Relaxed surfaces of MoGe2 (Pnma)

Miller indices refer to the conventional cell with roughly a = 6.3 Å, b = 3.4 Å, c = 8.5 Å. A slab's termination, or an adsorbate's site, needn't be the most stable one. Unless it was free, the lattice is the bulk crystal's, which may come from another functional.

A (102) slab (24 Ge and 12 Mo atoms), relaxed in PBEsol:
36
Lattice="3.4358 0 0 0 15.2573 0 0 0 24.8179" pbc="T T F"
Ge 0.859 11.485 7.657
Ge 2.577 6.959 7.871
Ge 2.577 15.166 7.889
Ge 2.577 3.766 8.162
Mo 0.859 1.861 8.522
Mo 2.577 9.659 8.619
Mo 0.859 5.342 9.221
Mo 2.577 12.797 9.176
Ge 0.859 7.912 9.552
Ge 0.859 14.629 9.955
Ge 0.859 10.899 10.135
Ge 2.577 1.47 10.419
Ge 0.859 3.313 10.812
Ge 2.577 5.351 11.251
Ge 2.577 9.016 11.37
Ge 2.577 12.142 11.647
Mo 2.577 14.754 12.025
Mo 0.859 7.161 12.102
Mo 2.577 2.862 12.716
Mo 0.859 10.527 12.792
Ge 0.859 13.138 13.171
Ge 0.859 1.007 13.448
Ge 0.859 4.672 13.567
Ge 2.577 6.711 14.006
Ge 0.859 8.553 14.399
Ge 2.577 14.382 14.683
Ge 2.577 10.652 14.863
Ge 2.577 2.111 15.266
Mo 2.577 4.681 15.597
Mo 0.859 12.483 15.642
Mo 0.859 0.365 16.199
Mo 2.577 8.162 16.296
Ge 0.859 6.257 16.656
Ge 0.859 3.064 16.946
Ge 0.859 10.114 16.929
Ge 2.577 13.796 17.16

A (211) slab (40 Ge and 20 Mo atoms), relaxed in PBEsol:
60
Lattice="9.2128 0 0 -2.5627 8.9766 0 0 0 25.519" pbc="T T F"
Ge -0.169 6.955 7.521
Ge 1.858 4.468 7.812
Ge 4.636 3.312 8.039
Ge 4.561 5.824 8.143
Mo 6.783 1.977 8.244
Ge 5.034 8.557 8.221
Mo 2.384 2.085 8.25
Ge 4.463 0.504 8.355
Mo 2.157 6.898 8.541
Mo 6.84 6.851 8.634
Ge 7.686 4.381 8.687
Ge -0.05 2.241 8.997
Ge 1.265 0.06 9.39
Ge 0.069 6.729 10.073
Mo 1.058 4.29 10.347
Mo 5.613 4.321 10.348
Ge 3.334 5.49 10.445
Ge 3.314 2.792 10.495
Ge 3.366 7.998 10.532
Ge 5.926 1.678 10.568
Mo 3.54 0.144 10.749
Mo 8.165 0.165 10.734
Ge 6.57 6.705 11.159
Ge 7.909 4.432 11.465
Ge 0.019 2.284 11.651
Ge 1.328 0.016 12.157
Mo -0.24 6.542 12.628
Mo 4.369 6.562 12.611
Ge 1.972 5.026 12.724
Ge 2.055 7.71 12.683
Ge 4.595 1.267 12.836
Ge 4.678 3.951 12.795
Mo 2.281 2.415 12.908
Mo 6.891 2.435 12.891
Ge 5.322 8.961 13.362
Ge 6.631 6.692 13.869
Ge -1.259 4.544 14.054
Ge 0.081 2.271 14.36
Mo -1.515 8.811 14.785
Mo 3.11 8.832 14.77
Ge 3.285 0.978 14.987
Ge 3.336 6.184 15.024
Ge 0.724 7.298 14.951
Ge 3.316 3.486 15.074
Mo 1.037 4.656 15.171
Mo 5.592 4.687 15.172
Ge 6.582 2.248 15.446
Ge 5.385 8.916 16.129
Ge 6.7 6.735 16.522
Ge -1.036 4.596 16.832
Mo -0.19 2.126 16.885
Mo 4.493 2.078 16.978
Ge 2.187 8.473 17.164
Ge 1.616 0.419 17.298
Mo 4.266 6.892 17.269
Mo -0.132 6.999 17.275
Ge 2.089 3.153 17.376
Ge 2.015 5.665 17.48
Ge 4.792 4.508 17.707
Ge 6.819 2.021 17.998

A (011) slab (32 Ge and 16 Mo atoms), relaxed in PBEsol:
48
Lattice="6.3189 0 0 0 9.2128 0 0 0 26.5816" pbc="T T F"
Ge 0.408 0.155 7.497
Ge 2.752 4.762 7.497
Ge 4.048 1.258 7.746
Ge 5.43 5.864 7.746
Mo 1.697 2.276 8.342
Mo 1.463 6.882 8.342
Mo 4.658 3.542 8.78
Mo 4.82 8.148 8.78
Ge 0.762 4.535 9.134
Ge 2.397 9.142 9.134
Ge 5.938 1.422 9.698
Ge 3.54 6.028 9.698
Ge 2.754 3.277 10.503
Ge 0.406 7.883 10.503
Ge 4.04 0.004 11.026
Ge 5.438 4.61 11.026
Mo 1.608 1.039 11.452
Mo 1.552 5.646 11.452
Mo 4.749 2.277 11.952
Mo 4.73 6.883 11.952
Ge 0.85 3.315 12.362
Ge 2.309 7.921 12.362
Ge 5.93 0.093 12.921
Ge 3.548 4.699 12.921
Ge 2.771 1.951 13.661
Ge 0.389 6.557 13.661
Ge 5.468 3.335 14.22
Ge 4.01 7.942 14.22
Mo 1.57 4.373 14.63
Mo 1.589 8.98 14.63
Mo 4.767 1.005 15.129
Mo 4.711 5.611 15.129
Ge 0.881 2.04 15.556
Ge 2.279 6.647 15.556
Ge 3.565 3.373 16.079
Ge 5.913 7.98 16.079
Ge 2.779 0.622 16.883
Ge 0.38 5.228 16.883
Ge 5.556 2.115 17.447
Ge 3.922 6.721 17.447
Mo 1.661 3.108 17.802
Mo 1.498 7.715 17.802
Mo 4.622 4.374 18.24
Mo 4.856 8.981 18.24
Ge 0.889 0.786 18.835
Ge 2.271 5.392 18.835
Ge 3.567 1.888 19.085
Ge 5.911 6.495 19.085

A (112) slab (40 Ge and 20 Mo atoms), relaxed in PBEsol:
60
Lattice="7.1926 0 0 3.2825 10.465 0 0 0 26.1298" pbc="T T F"
Ge 4.451 9.615 7.285
Mo 3.071 7.474 7.434
Ge 5.661 2.876 7.894
Mo 5.955 5.47 7.905
Ge 8.021 3.936 7.959
Ge 7.752 7.446 7.969
Ge 3.426 5.084 8.138
Ge 3.285 1.967 8.328
Ge 9.245 10.074 8.369
Mo 0.732 1.375 8.572
Ge 5.239 7.749 8.838
Mo 6.682 9.871 8.999
Mo 8.691 5.735 9.791
Ge 2.917 7.953 9.879
Mo 4.27 3.79 10.22
Ge 6.38 2.26 10.387
Ge 6.128 5.719 10.416
Ge 1.697 3.194 10.458
Ge 1.594 0.265 10.723
Ge 4.081 1.219 10.682
Ge 7.63 8.206 10.782
Mo 9.494 10.133 11.023
Ge 3.627 6.01 11.355
Mo 5.08 8.16 11.454
Mo 7.039 4.021 12.207
Ge 8.491 6.189 12.328
Mo 2.625 2.064 12.684
Ge 7.237 1.467 12.902
Ge 4.477 3.979 12.852
Ge 4.758 0.492 12.996
Ge 5.717 9.973 13.134
Ge 3.238 8.998 13.228
Ge 5.998 6.486 13.278
Mo 7.85 8.401 13.446
Ge 1.984 4.276 13.802
Mo 3.436 6.444 13.923
Mo 5.395 2.305 14.676
Ge 6.848 4.455 14.775
Mo 0.981 0.332 15.107
Ge 2.845 2.259 15.348
Ge 6.395 9.246 15.448
Ge 8.881 10.2 15.407
Ge 4.347 4.746 15.714
Ge 8.778 7.271 15.671
Ge 4.095 8.205 15.743
Mo 6.205 6.675 15.91
Ge 7.558 2.512 16.251
Mo 1.784 4.73 16.338
Mo 3.793 0.594 17.131
Ge 5.236 2.715 17.292
Mo 9.743 9.09 17.558
Ge 1.23 0.391 17.761
Ge 7.19 8.498 17.802
Ge 7.049 5.381 17.991
Ge 2.723 3.019 18.161
Mo 4.52 4.995 18.225
Ge 2.454 6.529 18.171
Ge 4.814 7.589 18.236
Mo 7.404 2.991 18.696
Ge 6.024 0.85 18.845

A (210) slab (40 Ge and 20 Mo atoms), relaxed in PBEsol:
60
Lattice="8.5482 0 0 0 9.3353 0 0 0 26.1069" pbc="T T F"
Ge 2.54 1.646 7.481
Ge 1.734 6.314 7.481
Ge 4.114 4.486 7.552
Ge 0.161 9.154 7.552
Mo 1.718 3.909 7.954
Mo 2.556 8.577 7.954
Ge 4.606 0.027 9.225
Mo 7.049 0.464 9.234
Ge 8.216 4.695 9.225
Mo 5.773 5.132 9.234
Ge 5.501 2.525 9.275
Ge 7.321 7.192 9.275
Ge 0.319 2.235 9.42
Ge 3.955 6.903 9.42
Ge 3.186 4.346 9.969
Ge 1.088 9.013 9.969
Mo 2.775 1.72 10.183
Mo 1.499 6.388 10.183
Mo 7.092 2.971 11.329
Mo 5.73 7.638 11.329
Ge 7.469 0.355 11.71
Ge 5.353 5.023 11.71
Ge 3.945 0.05 11.804
Ge 4.645 2.474 11.836
Ge 0.329 4.718 11.804
Ge 8.178 7.141 11.836
Ge 1.088 2.182 12.146
Ge 3.186 6.85 12.146
Mo 2.793 4.228 12.498
Mo 1.481 8.895 12.498
Mo 5.755 0.831 13.608
Mo 7.067 5.498 13.608
Ge 7.46 2.876 13.961
Ge 5.362 7.543 13.961
Ge 8.219 0.341 14.303
Ge 3.904 2.584 14.271
Ge 4.603 5.008 14.303
Ge 0.371 7.252 14.271
Ge 3.195 0.035 14.397
Ge 1.079 4.703 14.397
Mo 1.456 2.087 14.778
Mo 2.818 6.755 14.778
Mo 5.773 3.338 15.924
Mo 7.049 8.006 15.924
Ge 5.362 0.712 16.137
Ge 7.46 5.38 16.137
Ge 8.23 2.823 16.687
Ge 4.593 7.491 16.687
Ge 3.047 2.534 16.832
Ge 1.227 7.201 16.832
Ge 0.332 0.363 16.882
Mo 1.499 4.594 16.873
Ge 3.942 5.031 16.882
Mo 2.775 9.261 16.873
Mo 6.83 1.149 18.153
Mo 5.992 5.816 18.153
Ge 4.435 0.572 18.555
Ge 6.008 3.412 18.626
Ge 8.388 5.239 18.555
Ge 6.814 8.079 18.626

A (212) slab (48 Ge and 24 Mo atoms), relaxed in PBEsol:
72
Lattice="9.3353 0 0 -4.2772 9.7317 0 0 0 27.2801" pbc="T T F"
Ge 5.617 4.197 7.505
Mo -1.294 3.725 7.915
Ge -1.87 6.286 8.249
Ge 7.19 1.344 8.289
Ge 0.79 5.298 8.28
Mo 3.349 4.819 8.468
Ge 5.026 6.905 8.481
Ge 0.307 1.865 8.654
Mo -0.052 7.917 8.847
Ge 2.489 7.868 8.839
Ge 2.922 2.589 9.475
Mo 4.599 9.252 9.452
Ge -2.109 9.313 9.642
Mo 5.5 2.709 9.788
Ge 4.682 0.267 10.166
Ge -1.783 4.341 10.317
Mo 0.824 3.798 10.439
Ge 4.985 5.149 10.443
Ge 2.563 5.78 10.696
Ge 7.098 0.84 10.784
Mo -2.592 6.954 10.786
Ge 0.013 6.495 10.887
Ge 0.339 1.379 11.344
Mo 2.088 8.155 11.437
Mo 2.965 1.551 11.786
Ge 4.703 8.312 11.871
Ge 5.032 3.198 12.321
Mo 7.636 2.734 12.435
Ge -2.091 8.88 12.379
Ge 2.481 3.982 12.495
Ge 0.334 9.477 12.744
Ge 0.047 4.638 12.76
Mo 4.223 5.877 12.84
Ge 6.823 5.444 12.927
Ge 7.168 0.29 13.396
Mo -0.444 7.057 13.444
Mo 0.444 0.451 13.836
Ge 2.167 7.219 13.884
Mo 5.112 1.632 14.44
Ge 2.512 2.065 14.353
Ge -0.047 2.871 14.521
Ge 4.725 7.763 14.536
Ge 6.855 3.527 14.785
Mo 1.699 4.775 14.845
Ge -2.187 8.361 14.901
Ge 4.303 4.31 14.96
Ge 0.355 8.928 15.41
Mo 6.37 5.957 15.494
Mo 2.97 9.085 15.844
Ge -0.339 6.13 15.937
Ge -0.013 1.014 16.393
Mo 2.592 0.555 16.494
Ge 2.238 6.669 16.496
Ge 6.772 1.728 16.584
Ge 4.351 2.36 16.837
Mo -0.824 3.711 16.841
Ge 1.783 3.168 16.963
Ge 4.653 7.241 17.114
Mo 3.835 4.8 17.492
Ge -2.168 7.927 17.639
Ge 6.413 4.919 17.805
Mo 0.459 7.989 17.828
Mo 5.11 9.323 18.433
Ge 2.569 9.372 18.441
Ge -0.307 5.643 18.627
Ge 4.309 0.604 18.799
Mo 5.986 2.689 18.812
Ge 1.87 1.222 19.031
Ge -0.79 2.21 19.001
Ge 2.145 6.165 18.991
Mo 1.294 3.783 19.365
Ge 3.718 3.311 19.775

A (001) slab (16 Ge and 8 Mo atoms), relaxed in PBEsol:
24
Lattice="3.4358 0 0 0 6.3189 0 0 0 30.9771" pbc="T T F"
Ge 2.426 3.582 7.529
Ge 2.426 6.053 8.126
Mo 0.708 1.715 8.455
Mo 0.708 4.723 9.722
Ge 2.426 2.743 10.161
Ge 0.708 0.832 10.827
Ge 2.426 5.443 11.544
Ge 0.708 3.545 12.36
Mo 2.426 1.563 12.672
Mo 2.426 4.729 14.014
Ge 0.708 0.388 14.345
Ge 2.426 2.295 15.129
Ge 0.708 4.015 15.833
Ge 2.426 5.922 16.616
Mo 0.708 1.58 16.947
Mo 0.708 4.747 18.289
Ge 2.426 2.765 18.601
Ge 0.708 0.866 19.418
Ge 2.426 5.477 20.134
Ge 0.708 3.567 20.8
Mo 2.426 1.587 21.239
Mo 2.426 4.595 22.506
Ge 0.708 0.256 22.835
Ge 0.708 2.728 23.432

A (111) slab (32 Ge and 16 Mo atoms), relaxed in PBEsol:
48
Lattice="7.1926 0 0 1.6412 9.0655 0 0 0 26.3816" pbc="T T F"
Ge 1.049 2.241 7.482
Ge 2.759 6.598 7.812
Ge 3.3 0.815 8.19
Mo 1.466 4.517 8.539
Mo 2.467 9.02 8.584
Ge 7.558 7.462 8.73
Ge 6.129 4.683 9.01
Mo 4.986 7.449 9.388
Mo 4.23 2.869 9.523
Ge 6.356 1.486 9.783
Ge 3.613 5.308 9.844
Ge 1.706 2.381 9.959
Ge 4.121 0.514 10.593
Ge 1.283 5.773 10.766
Ge 3.232 8.704 10.933
Mo 7.029 3.634 11.296
Mo 7.852 8.177 11.3
Ge 5.992 6.253 11.558
Ge 4.483 3.794 11.927
Mo 2.637 1.883 12.311
Mo 3.443 6.412 12.257
Ge 7.216 1.36 12.604
Ge 1.977 4.326 12.737
Ge 4.767 0.457 12.984
Ge 4.067 8.608 13.398
Ge 6.857 4.739 13.645
Ge 1.618 7.705 13.777
Mo 5.391 2.654 14.124
Mo 6.197 7.182 14.071
Ge 4.351 5.272 14.455
Ge 2.842 2.813 14.824
Mo 0.982 0.888 15.081
Mo 1.805 5.432 15.086
Ge 5.601 0.361 15.449
Ge 7.551 3.292 15.616
Ge 4.713 8.552 15.788
Ge 7.128 6.685 16.423
Ge 5.22 3.757 16.538
Ge 2.478 7.579 16.599
Mo 4.604 6.196 16.859
Mo 3.848 1.617 16.993
Ge 2.705 4.382 17.372
Ge 1.276 1.604 17.652
Mo 6.367 0.045 17.798
Mo 7.368 4.548 17.843
Ge 5.534 8.25 18.191
Ge 6.075 2.467 18.57
Ge 7.785 6.825 18.9

A (210) slab (40 Ge and 20 Mo atoms), relaxed in PBEsol:
60
Lattice="8.5482 0 0 0 9.3353 0 0 0 25.0507" pbc="T T F"
Ge 6.794 4.55 7.261
Ge 6.028 9.217 7.261
Mo 5.585 2.386 7.546
Mo 7.237 7.054 7.546
Ge 8.153 2.168 7.679
Ge 3.905 4.386 7.744
Ge 4.669 6.836 7.679
Ge 0.369 9.054 7.744
Ge 2.944 1.792 8.21
Ge 1.33 6.46 8.21
Mo 1.452 3.9 8.505
Mo 2.823 8.568 8.505
Mo 7.125 0.454 9.656
Mo 5.697 5.122 9.656
Ge 5.367 2.52 10.003
Ge 7.455 7.187 10.003
Ge 8.131 4.638 10.062
Ge 4.691 9.306 10.062
Ge 0.328 2.229 10.2
Ge 3.946 6.897 10.2
Ge 3.175 4.31 10.449
Ge 1.099 8.977 10.449
Mo 2.796 1.699 10.817
Mo 1.478 6.367 10.817
Mo 7.063 2.968 11.959
Mo 5.76 7.636 11.959
Ge 7.443 0.362 12.269
Ge 5.38 5.029 12.269
Ge 3.944 0.043 12.503
Ge 4.604 2.486 12.547
Ge 0.33 4.711 12.503
Ge 8.218 7.153 12.547
Ge 1.106 2.167 12.781
Ge 3.168 6.835 12.781
Mo 2.789 4.229 13.092
Mo 1.486 8.896 13.092
Mo 5.752 0.83 14.233
Mo 7.07 5.497 14.233
Ge 7.449 2.887 14.602
Ge 5.373 7.554 14.602
Ge 8.22 0.3 14.85
Ge 4.603 4.968 14.85
Ge 3.181 0.009 15.048
Ge 3.857 2.559 14.989
Ge 1.093 4.677 15.048
Ge 0.417 7.226 14.989
Mo 1.423 2.075 15.394
Mo 2.851 6.743 15.394
Mo 5.726 3.296 16.545
Mo 7.097 7.964 16.545
Ge 5.604 0.737 16.84
Ge 7.218 5.404 16.84
Ge 8.179 2.81 17.307
Ge 4.643 7.478 17.307
Ge 0.395 0.361 17.372
Ge 3.879 5.028 17.372
Mo 2.963 0.143 17.504
Mo 1.311 4.811 17.504
Ge 2.52 2.647 17.79
Ge 1.754 7.315 17.79

A (311) slab (48 Ge and 24 Mo atoms), relaxed in PBEsol:
72
Lattice="9.2128 0 0 -3.844 11.4627 0 0 0 24.7138" pbc="T T F"
Ge 1.872 11.429 7.36
Ge -0.192 5.748 7.598
Mo 4.191 9.941 7.564
Mo -0.119 9.968 7.58
Ge -0.133 0.815 7.808
Ge 1.903 8.411 7.933
Ge 4.861 7.493 8.036
Ge -2.597 10.18 8.243
Ge 1.819 3.392 8.43
Ge 4.583 4.75 8.39
Mo 2.162 5.908 8.602
Mo 6.821 5.935 8.698
Ge 4.656 2.269 8.797
Ge -1.277 8.185 9.037
Mo 2.341 1.024 9.147
Mo 6.917 1.086 9.273
Ge 7.768 3.552 9.26
Ge 0.712 11.101 9.67
Ge 3.359 10.009 9.913
Ge 0.08 6.078 10.138
Ge 0.008 1.484 10.286
Mo 5.596 8.572 10.332
Ge 3.356 7.392 10.352
Mo 0.973 8.554 10.36
Ge 3.359 4.903 10.725
Mo 1.053 3.737 10.906
Mo 5.629 3.747 10.883
Ge -2.548 10.83 10.852
Ge 6.576 6.263 11.205
Ge 3.294 2.275 11.331
Ge 5.932 1.226 11.648
Ge -1.237 8.699 11.769
Ge -1.305 4.085 11.949
Mo 4.329 11.224 12.04
Mo -0.289 11.207 12.068
Ge 2.032 10.061 12.194
Ge 2.055 7.545 12.52
Mo 4.377 6.399 12.646
Mo -0.241 6.382 12.674
Ge 0.023 2.059 12.765
Ge 5.325 8.907 12.945
Ge 1.999 4.917 13.066
Ge 4.638 3.868 13.382
Ge -2.488 11.342 13.508
Mo 2.303 2.396 13.831
Mo 6.878 2.406 13.807
Ge 6.636 6.776 13.862
Ge 4.573 1.24 13.989
Ge -1.289 4.659 14.428
Mo -1.508 9.034 14.382
Mo 3.115 9.052 14.354
Ge 0.732 10.213 14.362
Ge 7.852 0.066 14.575
Ge 0.729 7.597 14.801
Ge 3.375 6.505 15.043
Mo 1.015 5.057 15.441
Ge 0.163 2.591 15.454
Mo 5.591 5.119 15.567
Ge 5.365 9.42 15.677
Ge 3.276 3.874 15.917
Mo 1.111 0.208 16.015
Mo 5.77 0.235 16.112
Ge 3.349 1.393 16.323
Ge 6.112 2.751 16.284
Ge 6.685 7.426 16.471
Ge -0.774 10.113 16.678
Ge 2.185 9.195 16.781
Ge -1.148 5.328 16.905
Ge 8.123 0.395 17.116
Mo 4.207 7.638 17.134
Mo -0.104 7.665 17.15
Ge 2.215 6.177 17.354

A (100) slab (16 Ge and 8 Mo atoms), relaxed in PBEsol:
24
Lattice="3.4358 0 0 0 8.5482 0 0 0 26.4392" pbc="T T F"
Ge 0.859 1.025 7.419
Ge 0.859 4.654 7.702
Mo 2.577 2.826 8.515
Mo 0.859 7.093 8.554
Ge 2.577 0.355 9.191
Ge 2.577 5.415 9.629
Ge 0.859 3.155 10.437
Ge 0.859 8.19 10.926
Mo 2.577 1.477 11.638
Mo 0.859 5.747 11.656
Ge 2.577 3.927 12.356
Ge 2.577 7.421 12.826
Ge 0.859 1.127 13.614
Ge 0.859 4.621 14.084
Mo 2.577 2.801 14.783
Mo 0.859 7.071 14.802
Ge 2.577 0.358 15.513
Ge 2.577 5.393 16.002
Ge 0.859 3.133 16.81
Ge 0.859 8.193 17.249
Mo 2.577 1.455 17.886
Mo 0.859 5.722 17.924
Ge 2.577 3.895 18.737
Ge 2.577 7.523 19.02

A (101) slab (24 Ge and 12 Mo atoms), relaxed in PBEsol:
36
Lattice="3.4358 0 0 0 10.6301 0 0 0 29.105" pbc="T T F"
Mo 0.859 3.746 7.48
Ge 2.577 5.555 7.582
Ge 0.859 1.084 7.887
Ge 2.577 8.551 8.429
Ge 2.577 2.63 9.01
Mo 0.859 6.676 9.137
Mo 2.577 0.231 9.84
Ge 0.859 4.252 9.983
Ge 0.859 8.972 10.299
Ge 2.577 6.004 11.045
Ge 0.859 1.141 11.636
Mo 2.577 3.201 11.631
Ge 2.577 9.49 12.331
Mo 0.859 7.45 12.415
Ge 0.859 4.64 13.02
Ge 2.577 1.646 13.653
Ge 2.577 6.403 14.074
Mo 0.859 10.389 14.143
Mo 2.577 3.998 14.962
Ge 0.859 7.983 15.031
Ge 0.859 2.11 15.452
Ge 2.577 9.746 16.085
Mo 2.577 6.936 16.69
Ge 0.859 4.896 16.774
Mo 0.859 0.555 17.474
Ge 2.577 2.615 17.469
Ge 0.859 8.382 18.06
Ge 2.577 5.414 18.806
Ge 2.577 10.134 19.122
Mo 0.859 3.525 19.265
Mo 2.577 7.711 19.968
Ge 0.859 1.127 20.095
Ge 0.859 5.835 20.676
Ge 2.577 2.672 21.218
Ge 0.859 8.831 21.523
Mo 2.577 0.01 21.625
